Relaxed structures from a DFT study of Cl on S's site in free-standing monolayer GaS

They can include metastable forms and reference structures, such as a clean host or a free molecule. Learned potentials proposed many of the starting structures, and made any amorphous part.

A slab (ClGa72S71, charge -1), relaxed in rev-vdW-DF2:
144
Lattice="21.6599 0 0 -10.83 18.7581 0 0 0 21" pbc="T T F"
S 18.016 2.044 7.59
S 8.974 17.707 7.592
S 0.026 2.099 7.705
S 7.206 2.087 7.699
S 10.819 2.08 7.678
S 14.421 2.072 7.662
S -1.781 5.218 7.652
S 5.427 5.218 7.696
S 9.036 5.216 7.691
S 12.647 5.212 7.68
S 16.261 5.201 7.678
S -3.604 8.321 7.714
S 0.006 8.315 7.709
S 3.606 8.323 7.699
S 7.231 8.344 7.691
S 10.845 8.346 7.689
S 14.453 8.337 7.699
S -1.817 11.449 7.701
S 1.789 11.44 7.702
S -5.421 11.46 7.714
S 5.406 11.456 7.678
S 9.032 11.473 7.68
S 12.642 11.474 7.698
S -7.231 14.602 7.713
S -3.628 14.586 7.701
S -0.026 14.574 7.692
S 3.578 14.567 7.672
S 7.2 14.579 7.663
S 10.829 14.608 7.678
S -9.007 17.734 7.652
S -5.431 17.732 7.708
S -1.833 17.714 7.701
S 1.769 17.699 7.671
S 5.37 17.69 7.65
S 3.548 2.13 7.872
S 1.814 5.134 7.872
Ga 16.264 3.092 8.735
Ga 9.005 15.666 8.736
Ga 3.585 18.743 8.75
Ga 7.195 18.744 8.727
Ga 7.197 0.007 8.802
Ga 9.023 3.126 8.777
Ga 12.634 3.12 8.763
Ga 19.805 3.111 8.767
Ga 5.428 3.151 8.823
Ga -3.57 6.211 8.783
Ga -0.019 6.235 8.832
Ga 14.465 6.241 8.775
Ga 3.638 6.251 8.823
Ga 7.231 6.259 8.785
Ga 10.848 6.257 8.775
Ga -5.4 9.369 8.802
Ga -1.798 9.361 8.799
Ga 1.8 9.356 8.803
Ga 5.414 9.377 8.777
Ga 9.038 9.393 8.776
Ga 12.65 9.388 8.785
Ga -7.221 12.523 8.801
Ga -3.615 12.502 8.796
Ga -0.015 12.491 8.789
Ga 3.597 12.49 8.775
Ga 7.215 12.508 8.763
Ga 10.833 12.533 8.774
Ga -5.427 15.647 8.798
Ga -1.825 15.626 8.789
Ga 1.783 15.619 8.77
Ga 5.39 15.618 8.75
Ga -9.041 15.687 8.783
Ga -7.245 18.749 8.833
Ga 10.792 18.723 8.77
Ga -0.02 18.754 8.774
Ga 1.686 3.057 9.045
Ga 21.373 0.376 11.209
Ga 20.034 2.692 11.207
Ga 9.056 3.129 11.236
Ga 12.651 3.119 11.221
Ga 16.283 3.084 11.197
Ga -3.503 6.113 11.245
Ga 14.484 6.235 11.234
Ga 7.255 6.273 11.246
Ga 10.863 6.261 11.234
Ga 5.433 9.405 11.236
Ga 9.049 9.404 11.234
Ga 12.658 9.392 11.245
Ga -0.017 12.489 11.249
Ga 3.597 12.491 11.234
Ga 7.222 12.524 11.221
Ga 10.837 12.552 11.233
Ga -1.828 15.626 11.248
Ga 1.782 15.619 11.23
Ga 5.386 15.61 11.209
Ga 9.007 15.686 11.198
Ga -9.092 15.795 11.244
Ga 3.576 18.743 11.209
Ga 7.153 18.718 11.205
Ga -0.019 18.754 11.234
Ga 3.56 0.025 11.288
Ga 7.194 0.008 11.264
Ga 5.498 3.166 11.267
Ga -0.003 6.196 11.288
Ga 3.686 6.305 11.266
Ga -5.385 9.348 11.261
Ga -1.797 9.349 11.259
Ga 1.8 9.352 11.265
Ga -7.232 12.547 11.261
Ga -3.618 12.501 11.256
Ga -5.437 15.653 11.258
Ga 1.831 3.14 11.596
S 18.022 2.016 12.31
S 10.852 2.081 12.324
S 14.443 2.067 12.295
S -1.721 4.969 12.285
S 9.063 5.22 12.325
S 12.663 5.204 12.317
S 16.278 5.162 12.307
S -3.579 8.256 12.322
S 10.849 8.347 12.326
S 14.454 8.322 12.335
S 7.247 8.365 12.325
S -1.817 11.447 12.344
S -5.422 11.459 12.338
S 1.795 11.452 12.334
S 5.424 11.484 12.324
S 9.033 11.491 12.317
S 12.629 11.482 12.335
S -3.63 14.588 12.343
S -0.018 14.579 12.331
S 3.585 14.573 12.317
S 7.206 14.602 12.296
S 10.806 14.642 12.306
S -7.275 14.657 12.321
S -1.82 17.712 12.333
S 1.778 17.703 12.318
S 5.353 17.681 12.301
S 8.953 17.726 12.312
S -9.191 17.909 12.285
S 3.774 2.095 12.389
S 7.281 2.093 12.357
S 5.478 5.247 12.372
S 1.896 5.346 12.389
S -0.005 8.313 12.361
S 3.649 8.385 12.357
S -5.438 17.722 12.361
Cl 0.63 2.446 13.41
